Relaxed point defects in TaON (C2/m)

Each is one defect in a periodic cell, named by the atoms that it adds and removes. Nearby atoms may have rearranged, and its site needn't be the most stable one. Unless it was free, the lattice is the bulk crystal's, which may come from another functional.

F in place of one O atom (FN24O23Ta24, charge -1), loosely relaxed in r2SCAN:
72
Lattice="4.4983 -5.7859 6.3982 4.4983 5.7859 6.3982 -8.564 -5.7859 6.416" pbc="T T T"
F 0.909 -0.002 3.215
O 3.175 0 5.036
Ta -2.942 -3.85 5.078
Ta 0.819 -3.87 5.13
O 3.14 -3.861 5.114
O -3.374 -1.929 5.069
O 3.136 3.859 5.116
Ta 0.835 0 5.24
N 1.432 -1.921 5.432
N 1.432 1.919 5.432
N -5.083 -3.849 5.465
N -1.051 -3.836 5.515
N -1.046 -0.002 5.468
N 1.032 -3.853 7.336
N -3.011 -3.835 7.289
N 3.51 -1.934 7.277
N 1.065 -0.001 7.311
N 3.51 1.932 7.278
Ta -7.607 -5.786 7.372
N -5.391 -5.787 7.384
N 3.5 -5.788 7.424
Ta 1.623 -5.787 7.626
Ta 1.637 -1.945 7.647
Ta 1.637 1.943 7.647
O -0.737 -5.786 7.742
Ta -4.884 -3.864 7.656
Ta -1.117 -3.852 7.731
O -0.677 -1.923 7.715
Ta 5.415 -1.939 7.705
Ta -1.151 0 7.725
Ta 5.415 1.939 7.706
O -4.879 -7.761 9.571
O -1.221 -7.745 9.641
O 1.599 -5.787 9.57
O -4.881 -3.81 9.571
O -1.222 -3.831 9.643
O 5.305 -1.98 9.617
O 1.661 -1.929 9.553
O -1.133 0.001 9.613
O 1.661 1.929 9.553
O 5.305 1.975 9.618
Ta -4.983 -7.721 11.478
Ta 1.526 -5.787 11.466
Ta -4.983 -3.851 11.479
O 1.125 -3.858 11.466
Ta 1.558 -1.937 11.476
Ta 5.318 -1.917 11.527
O 1.174 -0.001 11.456
Ta -1.2 -7.702 11.562
Ta -1.2 -3.871 11.563
Ta -1.14 -0.001 11.556
Ta 8.059 0 11.647
N -3.043 -0.009 11.684
N -0.619 -5.787 11.831
N 5.818 -0.001 11.804
N -3.082 -7.715 11.913
N -3.082 -3.856 11.913
N 3.448 -1.95 11.912
N -0.584 -1.938 11.863
N 1.463 -5.786 13.718
N 1.488 -1.952 13.687
N 5.53 -1.934 13.733
N -1.009 -7.71 13.752
N -1.009 -3.864 13.753
O -2.734 -9.665 14.089
O -2.76 -5.787 14.145
O 3.821 -3.864 14.111
O -2.732 -1.908 14.095
Ta -0.386 -1.923 14.054
Ta 3.381 -1.934 14.128
Ta -0.426 -5.787 14.162
O -0.451 -5.787 16.005

F in place of one O atom (FN48O47Ta48, charge +1), loosely relaxed in r2SCAN:
144
Lattice="13.0623 0 -0.0177 2.0328 11.5718 -6.4071 -2.0328 11.5718 6.4071" pbc="T T T"
N 5.13 11.572 -5.49
N 14.097 11.572 -5.536
Ta 2.951 11.572 -5.268
Ta 5.709 9.647 -5.153
Ta 12.214 11.572 -5.166
Ta 5.71 13.497 -5.154
Ta 9.483 9.64 -5.083
O 9.909 11.572 -5.071
Ta 9.483 13.503 -5.083
O 3.354 9.666 -5.022
O 3.354 13.477 -5.022
O 12.258 7.715 -3.256
O 12.268 11.571 -3.259
O 12.258 15.428 -3.256
O 9.367 5.786 -3.172
O 2.84 7.713 -3.162
O 9.365 9.646 -3.172
O 5.733 9.656 -3.248
F 2.886 11.573 -3.156
O 5.732 13.487 -3.248
O 9.365 13.498 -3.172
O 2.839 15.431 -3.162
O 9.367 17.358 -3.172
O 5.199 3.856 -1.356
O 11.729 5.786 -1.36
O 5.197 7.714 -1.356
O 11.725 9.644 -1.361
O 5.177 11.572 -1.35
O 11.725 13.499 -1.361
O 5.197 15.429 -1.356
O 11.729 17.357 -1.36
O 5.199 19.287 -1.356
Ta 2.859 3.855 -1.256
Ta 12.147 3.862 -1.344
Ta 5.618 5.786 -1.334
Ta 9.391 5.787 -1.263
Ta 2.859 7.703 -1.255
Ta 12.146 7.714 -1.344
Ta 5.619 9.64 -1.337
Ta 9.39 9.638 -1.263
Ta 12.137 11.572 -1.35
Ta 5.619 13.503 -1.337
Ta 9.39 13.505 -1.263
Ta 2.859 15.44 -1.255
Ta 12.146 15.429 -1.344
Ta 5.618 17.357 -1.334
Ta 9.391 17.356 -1.263
Ta 2.859 19.288 -1.256
Ta 12.147 19.281 -1.344
Ta 2.883 11.572 -1.088
N 3.459 1.928 -0.952
N 9.987 3.858 -0.957
N 9.986 7.715 -0.956
N 3.453 9.635 -0.952
N 9.989 11.572 -0.957
N 3.453 13.508 -0.952
N 9.986 15.428 -0.956
N 9.987 19.285 -0.957
N 3.459 21.216 -0.952
N 7.52 1.928 -0.886
N 0.988 3.841 -0.872
N 3.453 5.779 -0.945
N 7.519 5.786 -0.884
N 0.987 7.709 -0.872
N 7.518 9.644 -0.885
N 0.993 11.571 -0.893
N 7.518 13.497 -0.885
N 0.987 15.433 -0.872
N 3.452 17.364 -0.945
N 7.519 17.356 -0.884
N 0.988 19.301 -0.872
N 7.52 21.214 -0.886
N 5.547 1.929 0.869
N 9.604 1.93 0.931
N 3.073 3.845 0.945
N 12.074 3.857 0.864
N 5.542 5.78 0.871
N 9.607 5.786 0.934
N 3.08 7.706 0.946
N 12.073 7.717 0.865
N 5.54 9.63 0.872
N 9.602 9.644 0.933
N 3.08 11.572 0.938
N 12.068 11.573 0.858
N 5.54 13.515 0.872
N 9.602 13.5 0.933
N 3.08 15.438 0.946
N 12.073 15.427 0.865
N 5.542 17.365 0.871
N 9.607 17.357 0.934
N 3.073 19.298 0.945
N 12.074 19.288 0.864
N 5.546 21.216 0.869
N 9.604 21.214 0.931
Ta 10.201 3.86 1.242
Ta 10.199 7.713 1.242
Ta 10.189 11.572 1.226
Ta 10.199 15.431 1.242
Ta 10.201 19.284 1.242
Ta 0.913 3.854 1.333
O 7.867 3.857 1.34
O 1.33 5.781 1.347
Ta 3.672 5.773 1.251
Ta 7.447 5.785 1.323
Ta 0.909 7.712 1.33
O 7.866 7.714 1.341
O 1.337 9.647 1.347
Ta 3.675 9.606 1.263
Ta 7.448 9.641 1.322
Ta 0.887 11.572 1.329
O 7.868 11.572 1.339
O 1.337 13.497 1.347
Ta 3.675 13.538 1.263
Ta 7.447 13.503 1.322
Ta 0.909 15.432 1.33
O 7.866 15.429 1.341
O 1.33 17.363 1.347
Ta 3.672 17.371 1.251
Ta 7.447 17.358 1.323
Ta 0.913 19.29 1.333
O 7.867 19.287 1.34
O 10.239 11.571 3.145
O 3.693 5.784 3.159
O 0.804 7.717 3.243
O 10.225 7.716 3.151
O 7.332 9.647 3.234
O 3.693 9.651 3.161
O 0.781 11.572 3.24
O 3.693 13.492 3.161
O 7.332 13.497 3.234
O 0.804 15.427 3.243
O 10.225 15.427 3.151
O 3.693 17.359 3.159
O 9.69 9.642 5.042
O 3.148 11.572 5.047
Ta 10.074 11.571 5.038
O 9.69 13.501 5.042
Ta 3.586 9.636 5.081
Ta 7.359 9.633 5.143
Ta 0.874 11.571 5.139
Ta 3.587 13.507 5.081
Ta 7.359 13.51 5.143
N 7.965 11.571 5.447
N -1.043 11.571 5.529

One N vacancy (N23O24Ta24, charge +3), loosely relaxed in r2SCAN:
71
Lattice="4.4983 -5.7859 6.3982 4.4983 5.7859 6.3982 -8.564 -5.7859 6.416" pbc="T T T"
Ta 0.88 -0.002 1.382
O 0.504 -0.003 3.325
O 3.18 -3.889 5.02
O -3.321 -1.952 4.991
O 3.146 -0.001 4.979
O 3.18 3.886 5.019
Ta -2.935 -3.883 5.056
Ta 0.817 -3.894 5.139
Ta 1.217 -0.002 5.056
N 1.448 -1.962 5.406
N 1.449 1.96 5.405
N -5.094 -3.869 5.479
N -1.046 -3.89 5.521
N 0.82 -0.002 7.134
N 3.506 -5.788 7.266
N -3.018 -3.861 7.274
N 3.495 -1.865 7.266
N 3.495 1.862 7.266
N -5.497 -5.787 7.411
N 1.051 -3.844 7.364
Ta 1.593 -1.939 7.629
Ta 1.593 1.936 7.629
Ta 1.629 -5.787 7.703
Ta -1.135 -3.864 7.728
Ta -4.874 -3.841 7.703
O -0.729 -1.915 7.707
Ta 5.404 -1.929 7.738
Ta 5.404 1.925 7.738
O -0.655 -5.788 7.801
Ta -1.152 -0.002 7.924
O 1.599 -1.795 9.523
O 1.599 1.793 9.522
O -1.237 -7.758 9.645
O -4.819 -7.706 9.599
O 1.829 -5.784 9.589
O -4.819 -3.867 9.598
O -1.238 -3.819 9.645
O 5.29 -1.858 9.635
O 5.291 1.855 9.634
O -1.36 -0.003 9.738
Ta 1.228 -5.788 11.431
O 1.175 -3.836 11.391
Ta -4.94 -7.818 11.502
Ta -1.224 -7.804 11.544
Ta -4.939 -3.757 11.502
Ta -1.223 -3.77 11.543
Ta 1.563 -1.906 11.455
Ta 5.315 -1.895 11.538
O 1.104 -0.002 11.501
Ta -1.196 -0.001 11.695
N -0.643 -5.788 11.754
N -0.596 -1.92 11.877
N 3.452 -1.9 11.919
N 5.947 -0.002 11.878
N -3.07 -7.808 11.961
N -3.07 -3.767 11.96
N -3.073 0 12.029
N 1.589 -5.788 13.453
N -0.96 -7.7 13.746
N -0.959 -3.875 13.746
N 1.48 -1.928 13.672
N 5.549 -1.945 13.762
O -2.593 -5.787 14.114
Ta -0.374 -5.787 14.126
O 3.768 -3.875 14.105
Ta -0.376 -1.947 14.102
Ta 3.363 -1.926 14.126
O -2.721 -9.643 14.246
O -2.72 -1.932 14.244
O -0.174 -5.786 15.967
Ta -0.449 -5.787 17.944

One N vacancy (N23O24Ta24, charge +1), loosely relaxed in r2SCAN:
71
Lattice="4.4983 -5.7859 6.3982 4.4983 5.7859 6.3982 -8.564 -5.7859 6.416" pbc="T T T"
Ta 0.889 -0.002 1.336
O 0.527 -0.002 3.268
O 3.166 -3.854 5.045
O -3.295 -1.931 5.035
O 3.166 3.85 5.046
Ta -2.934 -3.87 5.072
Ta 0.824 -3.878 5.144
Ta 0.886 -0.001 5.117
O 3.043 -0.002 5.056
N 1.409 -1.932 5.428
N 1.409 1.929 5.427
N -5.098 -3.852 5.462
N -1.044 -3.903 5.531
N 3.51 -5.788 7.245
N -3.017 -3.863 7.29
N 3.501 -1.902 7.269
N 0.953 -0.002 7.28
N 3.501 1.897 7.269
N -5.505 -5.787 7.368
N 1.051 -3.855 7.359
Ta 1.619 -1.932 7.642
Ta 1.619 1.929 7.642
Ta 1.655 -5.787 7.68
Ta -4.887 -3.855 7.673
Ta -1.119 -3.864 7.738
O -0.708 -1.935 7.728
Ta 5.406 -1.921 7.729
Ta 5.406 1.918 7.729
O -0.655 -5.787 7.795
Ta -1.109 -0.001 7.787
O 1.644 -1.875 9.548
O 1.644 1.874 9.548
O -4.854 -7.681 9.582
O 1.876 -5.785 9.584
O -4.854 -3.892 9.582
O 5.286 -1.911 9.637
O 5.286 1.908 9.637
O -1.211 -7.72 9.657
O -1.213 -3.857 9.657
O -1.279 0 9.672
O 1.2 -3.858 11.433
Ta -4.979 -7.736 11.492
Ta 1.529 -5.788 11.471
Ta -4.978 -3.839 11.492
Ta 1.564 -1.92 11.47
Ta 5.322 -1.911 11.542
O 1.112 -0.001 11.479
Ta -1.204 -7.733 11.564
Ta -1.203 -3.842 11.564
Ta -1.2 -0.002 11.597
N -0.531 -5.788 11.85
N -3.076 -7.714 11.929
N -3.076 -3.859 11.93
N -0.601 -1.937 11.86
N 3.454 -1.886 11.929
N 5.938 -0.002 11.851
N -3.078 -0.001 11.955
N 1.532 -5.787 13.631
N 1.481 -1.926 13.688
N -0.983 -7.713 13.757
N -0.982 -3.862 13.757
N 5.549 -1.934 13.757
Ta -0.351 -5.787 14.038
O -2.715 -5.788 14.145
O 3.79 -3.854 14.124
Ta -0.388 -1.934 14.071
Ta 3.379 -1.925 14.136
O -2.731 -9.647 14.195
O -2.73 -1.928 14.194
O -0.347 -5.788 15.959
Ta -0.468 -5.787 17.868

One N vacancy (N23O24Ta24, charge +2, atomic moments summing to 0.5 μB), loosely relaxed in r2SCAN:
71
Lattice="4.4983 -5.7859 6.3982 4.4983 5.7859 6.3982 -8.564 -5.7859 6.416" pbc="T T T"
Ta 0.884 -0.002 1.36
O 0.524 -0.002 3.285
O 3.18 -3.869 5.037
O -3.3 -1.945 5.019
O 3.062 -0.002 5.008
O 3.181 3.867 5.038
Ta -2.934 -3.878 5.066
Ta 0.819 -3.887 5.143
Ta 1.053 -0.001 5.092
N 1.429 -1.951 5.422
N 1.429 1.948 5.422
N -5.098 -3.857 5.47
N -1.045 -3.902 5.525
N 0.9 -0.002 7.225
N 3.508 -5.788 7.253
N -3.019 -3.862 7.283
N 3.499 -1.881 7.266
N 3.499 1.877 7.266
N -5.499 -5.787 7.383
N 1.049 -3.851 7.36
Ta 1.609 -1.936 7.638
Ta 1.609 1.933 7.638
Ta 1.643 -5.787 7.688
Ta -1.127 -3.865 7.732
Ta -4.883 -3.847 7.687
O -0.721 -1.925 7.707
Ta 5.405 -1.923 7.733
Ta 5.405 1.92 7.733
O -0.661 -5.788 7.794
Ta -1.132 -0.002 7.859
O 1.623 -1.841 9.538
O 1.622 1.838 9.538
O -4.843 -7.692 9.59
O 1.839 -5.785 9.581
O -4.843 -3.882 9.59
O 5.292 -1.894 9.636
O 5.292 1.89 9.636
O -1.217 -7.738 9.651
O -1.217 -3.84 9.651
O -1.31 -0.001 9.698
O 1.197 -3.844 11.418
Ta -4.961 -7.778 11.497
Ta 1.389 -5.788 11.455
Ta -4.961 -3.797 11.497
Ta 1.564 -1.912 11.465
Ta 5.318 -1.902 11.541
O 1.104 -0.002 11.489
Ta -1.212 -7.764 11.554
Ta -1.212 -3.811 11.554
Ta -1.197 -0.001 11.651
N -0.562 -5.788 11.808
N -3.073 -7.753 11.939
N -3.073 -3.821 11.939
N -0.601 -1.931 11.868
N 3.453 -1.887 11.924
N 5.944 -0.002 11.86
N -3.074 0 11.983
N 1.542 -5.787 13.562
N 1.479 -1.928 13.682
N -0.975 -7.704 13.752
N -0.975 -3.871 13.752
N 5.547 -1.938 13.759
O -2.67 -5.788 14.131
Ta -0.361 -5.787 14.086
O 3.778 -3.865 14.104
Ta -0.385 -1.941 14.086
Ta 3.372 -1.925 14.13
O -2.724 -9.645 14.209
O -2.724 -1.93 14.209
O -0.272 -5.787 15.966
Ta -0.456 -5.787 17.905

One N vacancy (N23O24Ta24, charge +3), relaxed in HSE06:
71
Lattice="4.4983 -5.7859 6.3982 4.4983 5.7859 6.3982 -8.564 -5.7859 6.416" pbc="T T T"
Ta 0.884 -0.001 1.375
O 0.541 -0.001 3.326
O 3.181 -3.892 5.016
O -3.338 -1.954 4.993
O 3.157 -0.001 4.98
O 3.181 3.889 5.016
Ta -2.937 -3.881 5.054
Ta 0.814 -3.892 5.142
Ta 1.241 -0.001 5.058
N 1.46 -1.964 5.412
N 1.46 1.962 5.412
N -5.095 -3.87 5.484
N -1.048 -3.884 5.526
N 0.819 -0.001 7.13
N 3.506 -5.788 7.261
N -3.018 -3.862 7.268
N 3.499 -1.878 7.261
N 3.499 1.874 7.261
N -5.495 -5.787 7.404
N 1.048 -3.844 7.357
Ta 1.596 -1.941 7.626
Ta 1.596 1.938 7.626
Ta 1.627 -5.787 7.698
Ta -1.134 -3.862 7.731
Ta -4.873 -3.841 7.699
O -0.724 -1.914 7.716
Ta 5.405 -1.931 7.741
Ta 5.405 1.929 7.741
O -0.657 -5.788 7.798
Ta -1.153 -0.002 7.93
O 1.611 -1.809 9.52
O 1.61 1.805 9.52
O -1.248 -7.756 9.648
O -4.816 -7.709 9.596
O 1.803 -5.786 9.581
O -4.816 -3.865 9.596
O -1.247 -3.82 9.648
O 5.286 -1.865 9.637
O 5.286 1.862 9.637
O -1.356 -0.003 9.738
Ta 1.213 -5.788 11.427
O 1.158 -3.835 11.392
Ta -4.939 -7.825 11.5
Ta -1.225 -7.808 11.546
Ta -1.225 -3.767 11.546
Ta -4.938 -3.75 11.5
Ta 1.561 -1.908 11.452
Ta 5.312 -1.897 11.541
O 1.102 -0.002 11.493
Ta -1.199 -0.001 11.698
N -0.648 -5.788 11.762
N -0.597 -1.919 11.882
N 3.45 -1.905 11.925
N 5.946 -0.002 11.879
N -3.07 -7.809 11.967
N -3.07 -3.765 11.967
N -3.075 0 12.031
N 1.591 -5.787 13.445
N -0.964 -7.7 13.742
N -0.964 -3.875 13.742
N 1.48 -1.928 13.667
N 5.545 -1.945 13.755
O -2.593 -5.787 14.123
Ta -0.382 -5.787 14.128
O 3.774 -3.875 14.115
Ta -0.375 -1.947 14.098
Ta 3.364 -1.927 14.129
O -2.719 -9.645 14.243
O -2.719 -1.93 14.243
O -0.18 -5.787 15.962
Ta -0.451 -5.787 17.947

One N vacancy (N23O24Ta24, charge +2, atomic moments summing to 0.5 μB), relaxed in HSE06:
71
Lattice="4.4983 -5.7859 6.3982 4.4983 5.7859 6.3982 -8.564 -5.7859 6.416" pbc="T T T"
Ta 0.887 -0.001 1.356
O 0.554 -0.001 3.287
O 3.18 -3.872 5.031
O -3.315 -1.945 5.018
O 3.076 -0.002 5.011
O 3.18 3.868 5.031
Ta -2.937 -3.876 5.064
Ta 0.816 -3.886 5.146
Ta 1.083 -0.001 5.091
N 1.439 -1.952 5.428
N 1.439 1.949 5.428
N -5.098 -3.858 5.475
N -1.047 -3.896 5.531
N 3.508 -5.788 7.248
N 0.897 -0.002 7.219
N -3.018 -3.861 7.277
N 3.501 -1.89 7.26
N 3.501 1.886 7.26
N -5.499 -5.787 7.379
N 1.046 -3.851 7.354
Ta 1.613 -1.938 7.636
Ta 1.613 1.934 7.636
Ta 1.642 -5.787 7.686
Ta -1.126 -3.864 7.735
Ta -4.881 -3.847 7.683
O -0.715 -1.923 7.715
Ta 5.406 -1.925 7.737
Ta 5.406 1.922 7.737
O -0.661 -5.788 7.793
Ta -1.132 -0.001 7.867
O 1.633 -1.85 9.536
O 1.632 1.847 9.536
O -4.837 -7.694 9.586
O 1.819 -5.786 9.579
O -4.837 -3.88 9.587
O 5.286 -1.897 9.639
O 5.286 1.893 9.639
O -1.229 -7.737 9.653
O -1.229 -3.84 9.653
O -1.306 -0.002 9.701
O 1.182 -3.844 11.417
Ta -4.959 -7.783 11.494
Ta 1.359 -5.788 11.452
Ta -4.959 -3.792 11.494
Ta 1.562 -1.913 11.462
Ta 5.314 -1.903 11.544
O 1.102 -0.002 11.482
Ta -1.216 -7.767 11.556
Ta -1.215 -3.808 11.557
Ta -1.199 -0.001 11.654
N -0.578 -5.788 11.814
N -3.074 -7.753 11.946
N -3.074 -3.821 11.946
N -0.6 -1.93 11.873
N 3.451 -1.892 11.929
N 5.944 -0.002 11.863
N -3.075 0 11.987
N 1.543 -5.787 13.554
N -0.979 -7.704 13.747
N -0.978 -3.871 13.747
N 1.48 -1.929 13.675
N 5.544 -1.938 13.753
O -2.667 -5.787 14.139
Ta -0.364 -5.787 14.086
O 3.784 -3.866 14.112
Ta -0.383 -1.942 14.081
Ta 3.372 -1.925 14.133
O -2.721 -9.646 14.211
O -2.721 -1.929 14.211
O -0.269 -5.787 15.962
Ta -0.458 -5.787 17.906

One N vacancy (N23O24Ta24, charge +1), loosely relaxed in HSE06:
71
Lattice="4.4983 -5.7859 6.3982 4.4983 5.7859 6.3982 -8.564 -5.7859 6.416" pbc="T T T"
Ta 0.895 -0.001 1.333
O 0.551 -0.002 3.271
O 3.165 -3.854 5.039
O -3.306 -1.931 5.032
O 3.166 3.851 5.04
Ta -2.938 -3.869 5.069
Ta 0.823 -3.878 5.147
Ta 0.914 -0.001 5.116
O 3.057 -0.002 5.054
N 1.414 -1.931 5.433
N 1.415 1.929 5.433
N -5.099 -3.851 5.467
N -1.045 -3.898 5.536
N 3.511 -5.788 7.242
N -3.016 -3.861 7.284
N 3.503 -1.907 7.263
N 0.949 -0.001 7.271
N 3.503 1.902 7.263
N -5.504 -5.787 7.366
N 1.049 -3.855 7.354
Ta 1.622 -1.933 7.639
Ta 1.622 1.929 7.64
Ta 1.653 -5.787 7.673
Ta -4.886 -3.855 7.669
Ta -1.118 -3.864 7.741
O -0.704 -1.934 7.736
Ta 5.409 -1.922 7.732
Ta 5.408 1.919 7.731
O -0.656 -5.787 7.793
Ta -1.107 -0.001 7.808
O 1.652 -1.88 9.546
O 1.652 1.878 9.546
O -4.849 -7.685 9.578
O 1.859 -5.786 9.581
O -4.849 -3.888 9.579
O 5.281 -1.913 9.639
O 5.281 1.91 9.639
O -1.221 -7.72 9.659
O -1.222 -3.856 9.659
O -1.279 -0.001 9.686
O 1.189 -3.858 11.43
Ta -4.978 -7.738 11.487
Ta 1.496 -5.788 11.465
Ta -4.977 -3.837 11.487
Ta 1.56 -1.921 11.467
Ta 5.321 -1.911 11.545
O 1.11 -0.002 11.475
Ta -1.209 -7.734 11.566
Ta -1.207 -3.841 11.566
Ta -1.201 -0.001 11.604
N -3.079 -7.716 11.936
N -0.552 -5.788 11.856
N -3.078 -3.858 11.937
N -0.601 -1.938 11.865
N 3.453 -1.891 11.934
N 5.94 -0.001 11.852
N -3.08 -0.001 11.959
N 1.539 -5.787 13.62
N 1.482 -1.928 13.682
N -0.985 -7.712 13.753
N -0.985 -3.863 13.754
N 5.548 -1.934 13.752
Ta -0.348 -5.788 14.031
O 3.795 -3.855 14.133
Ta -0.388 -1.934 14.067
Ta 3.38 -1.925 14.139
O -2.728 -9.648 14.197
O -2.714 -5.787 14.152
O -2.728 -1.927 14.196
O -0.337 -5.787 15.953
Ta -0.47 -5.788 17.865

One interstitial Cl atom (ClN24O24Ta24, charge -1), relaxed in r2SCAN:
73
Lattice="4.4983 -5.7859 6.3982 4.4983 5.7859 6.3982 -8.564 -5.7859 6.416" pbc="T T T"
O 0.81 -0.013 3.23
O 3.16 3.855 5.014
Ta -2.933 -3.874 5.095
Ta 0.837 -3.854 5.148
O 3.152 -3.842 5.148
O -3.338 -1.931 5.107
Ta 0.837 -0.009 5.147
O 3.152 -0.02 5.148
N 1.416 -1.931 5.447
N -5.082 -3.843 5.502
N -1.031 -3.823 5.512
N -1.03 -0.04 5.512
N 1.422 1.929 5.455
N -2.981 -4.105 7.221
N -5.479 -5.775 7.344
N 3.528 -5.802 7.27
N 3.508 -1.931 7.275
N 3.528 1.937 7.271
N 1.038 -3.865 7.353
N 1.037 0.002 7.354
Ta -7.625 -5.776 7.734
O -0.652 -5.801 7.727
Ta 1.649 -5.793 7.657
Ta -1.109 -3.871 7.748
Ta -4.819 -3.814 7.726
O -0.66 -1.931 7.734
Ta 1.633 -1.931 7.652
Ta 5.41 -1.931 7.71
Ta -1.109 0.006 7.749
Ta 1.649 1.929 7.657
Cl -3.353 -1.931 9.107
O -4.901 -7.716 9.57
O -1.198 -7.717 9.645
O 1.688 -5.779 9.561
O -5.1 -4.113 9.597
O -1.155 -3.947 9.65
O 1.701 -1.931 9.553
O 5.291 -1.931 9.631
O 1.688 1.921 9.561
O 5.308 1.936 9.628
O -1.155 0.084 9.65
O 1.121 -3.845 11.401
O 1.122 -0.017 11.4
Ta -4.979 -7.717 11.496
Ta 1.567 -5.777 11.493
Ta -4.986 -3.869 11.49
Ta 1.551 -1.932 11.47
Ta 5.329 -1.931 11.54
Ta -1.2 -7.717 11.566
Ta -1.188 -3.877 11.578
Ta -1.189 0.015 11.58
N -3.079 -7.717 11.896
N -0.584 -5.805 11.901
N -3.074 -3.888 11.895
N -0.609 -1.931 11.852
N 3.454 -1.931 11.918
N -3.075 0.026 11.896
N 5.92 -0.005 11.853
N 1.517 -5.543 13.619
N -1.04 -7.717 13.732
N -0.981 -3.873 13.743
N 1.483 -1.931 13.688
N 5.554 -1.931 13.748
O -2.74 -9.64 14.137
O -2.739 -5.795 14.136
Ta -0.321 -5.833 14.124
Ta -3.126 -3.873 14.133
O 3.847 -3.848 14.126
O -2.711 -1.931 14.124
Ta -0.399 -1.93 14.053
Ta 3.387 -1.932 14.123
O -0.601 -5.534 15.996
Ta -0.489 -5.78 17.887

One interstitial Cl atom (ClN24O24Ta24, charge +1), relaxed in r2SCAN:
73
Lattice="4.4983 -5.7859 6.3982 4.4983 5.7859 6.3982 -8.564 -5.7859 6.416" pbc="T T T"
O 0.79 0.013 3.193
O 3.132 -3.863 5.005
Ta -2.93 -3.824 4.965
O 3.179 3.852 4.98
Ta 0.809 -3.862 5.102
O -3.329 -1.913 5.117
Ta 0.848 -0.017 5.098
O 3.145 -0.021 5.087
N 1.406 -1.942 5.417
N 1.416 1.936 5.436
N -5.032 -3.844 5.472
N -1.023 -0.018 5.502
N -1.074 -3.876 5.588
N 3.521 -5.813 7.225
N 3.512 -1.93 7.22
N 3.522 1.946 7.227
N -5.5 -5.783 7.315
N 1.073 -3.862 7.333
N 1.071 0.021 7.316
Ta 1.662 -5.811 7.626
N -3.029 -3.803 7.597
Ta 1.651 -1.893 7.635
Ta 1.643 1.942 7.566
Ta -7.657 -5.805 7.696
O -0.684 -5.789 7.708
Ta -5.063 -3.84 7.699
O -0.589 -1.9 7.695
Ta 5.398 -1.898 7.683
Ta -1.094 0.052 7.686
Ta -0.935 -3.832 7.759
Cl -3.114 -2.422 8.749
O -4.901 -7.7 9.535
O 1.688 -5.791 9.535
O 1.686 -1.873 9.543
O 1.727 1.965 9.525
O -1.173 -7.733 9.625
O -5.198 -4.033 9.575
O 5.279 -1.942 9.593
O -1.184 -0.008 9.611
O 5.223 1.938 9.601
O -0.963 -3.951 9.656
O 1.173 -3.832 11.444
Ta -4.977 -7.72 11.456
Ta -1.196 -7.704 11.537
Ta 1.582 -5.755 11.453
Ta -4.99 -3.866 11.479
Ta 1.571 -1.912 11.459
Ta 5.327 -1.921 11.5
Ta -1.181 0.012 11.525
O 1.159 0.039 11.514
Ta -1.177 -3.852 11.552
N -0.581 -5.789 11.846
N -3.069 -3.864 11.847
N -0.593 -1.916 11.826
N 5.929 0.004 11.813
N -3.076 -7.72 11.862
N 3.464 -1.926 11.901
N -3.064 0.014 11.876
N 1.504 -5.636 13.647
N -1.061 -7.691 13.717
N -1 -3.849 13.723
N 1.488 -1.91 13.674
N 5.548 -1.92 13.711
Ta -0.372 -5.75 14.012
Ta -0.387 -1.907 14.035
O -2.737 -9.64 14.074
O -2.75 -5.767 14.124
Ta -3.153 -3.852 14.103
O 3.849 -3.842 14.124
O -2.726 -1.929 14.113
Ta 3.388 -1.904 14.109
O -0.358 -5.79 15.924
Ta -0.473 -5.78 17.838

One interstitial Cl atom (ClN24O24Ta24, charge +3), loosely relaxed in r2SCAN:
73
Lattice="4.4983 -5.7859 6.3982 4.4983 5.7859 6.3982 -8.564 -5.7859 6.416" pbc="T T T"
Ta 0.893 -0.033 1.292
O 0.707 0.004 3.214
Ta -2.934 -3.847 4.953
O -3.357 -1.936 4.983
O 3.158 3.852 4.998
Ta 0.802 -3.854 5.092
O 3.074 -3.861 5.054
Ta 0.806 -0.016 5.091
O 3.077 -0.008 5.059
N 1.352 -1.936 5.442
N -5.022 -3.852 5.506
N 1.408 1.929 5.452
N -1.093 -3.909 5.619
N -1.085 0.038 5.613
N 3.512 -5.821 7.247
N 3.481 -1.938 7.226
N 3.511 1.954 7.244
N -5.498 -5.785 7.362
N 1.047 -3.882 7.365
N 1.052 0.01 7.363
N -3.038 -3.333 7.548
Ta 1.656 -5.831 7.585
Ta 1.651 1.963 7.572
Ta -5.078 -3.863 7.683
Ta -0.935 -3.894 7.737
Ta 1.628 -1.935 7.683
Ta 5.35 -1.932 7.7
Ta -0.934 0.019 7.738
Ta 5.389 1.95 7.691
O -0.768 -5.798 7.763
O -0.56 -1.934 7.759
Cl -3.084 -1.921 8.463
O 1.714 -5.747 9.53
O 1.718 1.875 9.521
O -4.929 -7.716 9.563
O -4.896 -3.924 9.565
O 1.676 -1.941 9.584
O 5.232 -1.935 9.61
O 5.195 1.911 9.615
O -1.215 -7.732 9.651
O -1.188 -3.884 9.655
O -1.188 0.027 9.654
Ta 1.566 -5.812 11.367
Ta -5.002 -7.721 11.477
Ta -1.21 -7.721 11.55
Ta -4.979 -3.869 11.479
Ta -1.182 -3.864 11.547
Ta 1.556 -1.937 11.5
Ta 5.301 -1.932 11.504
Ta -1.18 -0.007 11.55
O 1.138 -3.887 11.559
O 1.138 0.013 11.552
N -3.102 -7.721 11.884
N -0.535 -5.805 11.897
N -3.072 -3.889 11.921
N -0.617 -1.935 11.854
N 3.446 -1.931 11.94
N -3.072 0.022 11.92
N 5.908 -0.009 11.852
N -1.125 -7.72 13.73
N 1.458 -1.94 13.701
N -1.002 -3.871 13.761
N 5.517 -1.932 13.761
N 1.461 -6.278 13.917
Ta -0.576 -5.791 14.08
O 3.748 -3.86 14.149
O -2.737 -1.935 14.148
Ta -0.409 -1.936 14.072
Ta 3.348 -1.938 14.139
O -2.716 -9.656 14.158
O -2.722 -5.784 14.157
O -0.398 -5.734 15.963
Ta -0.482 -5.785 17.877
